Relaxed surfaces of BaRh2Ge2 (I4/mmm)

Miller indices refer to the conventional cell with roughly a = 4.2 Å, c = 11.6 Å. A slab's termination, or an adsorbate's site, needn't be the most stable one. Unless it was free, the lattice is the bulk crystal's, which may come from another functional.

A (001) slab (6 Ba, 12 Ge and 12 Rh atoms), relaxed in PBEsol:
30
Lattice="5.8942 0 0 0 5.8942 0 0 0 33.4586" pbc="T T F"
Ba 0 0 8.211
Ge 2.947 0 9.58
Ge 0 2.947 9.581
Rh 1.482 1.481 10.859
Rh 4.413 1.481 10.859
Rh 1.482 4.413 10.859
Rh 4.413 4.413 10.859
Ge 0 0 12.086
Ge 2.947 2.947 12.101
Ba 2.947 0 13.782
Ba 0 2.947 13.775
Ge 0 0 15.484
Ge 2.947 2.947 15.482
Rh 1.472 1.474 16.729
Rh 4.422 1.474 16.729
Rh 1.472 4.421 16.729
Rh 4.422 4.421 16.729
Ge 2.947 0 17.976
Ge 0 2.947 17.974
Ba 0 0 19.684
Ba 2.947 2.947 19.677
Ge 2.947 0 21.357
Ge 0 2.947 21.372
Rh 1.482 1.466 22.599
Rh 4.413 1.466 22.599
Rh 1.482 4.429 22.599
Rh 4.413 4.429 22.599
Ge 0 0 23.878
Ge 2.947 2.947 23.879
Ba 0 2.947 25.247

A (001) slab (3 Ba, 6 Ge and 6 Rh atoms), relaxed in PBEsol with the first 5 atoms held:
15
Lattice="4.1678 0 0 0 4.1678 0 0 0 31.7648" pbc="T T F"
Ge 2.084 2.084 13.786
Rh 2.084 0 15.036
Rh 0 2.084 15.036
Ge 0 0 16.285
Ba 2.084 2.084 17.979
Ge 0 0 8.096
Rh 2.084 0 9.313
Rh 0 2.084 9.313
Ge 2.084 2.084 10.521
Ba 0 0 12.128
Ge 0 0 19.668
Rh 2.084 0 20.909
Rh 0 2.084 20.909
Ge 2.084 2.084 22.222
Ba 0 0 23.645

A (105) slab (12 Ba, 24 Ge and 24 Rh atoms), relaxed in PBEsol:
60
Lattice="8.3357 0 0 -2.0839 11.9673 0 0 0 28.0999" pbc="T T F"
Ba -0.001 0.419 8.057
Ge 2.122 2.835 8.499
Ge 6.214 2.839 8.503
Rh 2.086 5.174 8.966
Rh 6.25 5.177 8.976
Rh 0.001 3.391 9.625
Rh 4.167 3.372 9.659
Ge 0.004 5.898 9.717
Ge 4.164 5.86 9.771
Ba 2.09 8.493 9.891
Ba 6.245 8.447 9.974
Ge 0.009 11.01 10.25
Ge 4.159 11.012 10.249
Rh 2.09 1.466 10.511
Rh 6.245 1.467 10.513
Rh 2.084 11.58 11.401
Rh 6.251 11.572 11.411
Ge 0.001 2.016 11.608
Ge 4.167 2.014 11.632
Ba 2.074 4.638 12.125
Ba 6.261 4.634 12.125
Ge 0.003 7.291 12.391
Ge 4.164 7.285 12.402
Rh -0.002 9.746 12.379
Rh 4.17 9.743 12.378
Rh 2.082 7.929 13.481
Rh 6.253 7.92 13.482
Ge 2.085 10.346 13.46
Ge 6.251 10.333 13.472
Ba 2.065 1.082 14.05
Ba 6.271 1.08 14.05
Ge 0.001 3.795 14.628
Ge 4.167 3.783 14.64
Rh -0.001 6.208 14.618
Rh 4.169 6.2 14.619
Rh 2.081 4.386 15.722
Rh 6.254 4.382 15.72
Ge 2.088 6.843 15.698
Ge 6.248 6.838 15.709
Ba -0.009 9.495 15.975
Ba 4.178 9.491 15.975
Ge -0.001 0.145 16.492
Ge 4.169 0.148 16.468
Rh 4.168 2.549 16.699
Rh 0 2.557 16.689
Rh 2.091 0.694 17.587
Rh 6.245 0.695 17.589
Ge 2.093 3.117 17.851
Ge 6.243 3.118 17.85
Ba 0.007 5.681 18.126
Ba 4.162 5.636 18.209
Ge 2.088 8.269 18.329
Ge 6.248 8.23 18.383
Rh 2.085 10.756 18.441
Rh 6.251 10.737 18.475
Rh 0.001 8.952 19.124
Rh 4.166 8.955 19.134
Ge 0.038 11.289 19.597
Ge 4.13 11.294 19.601
Ba 0.001 1.743 20.043
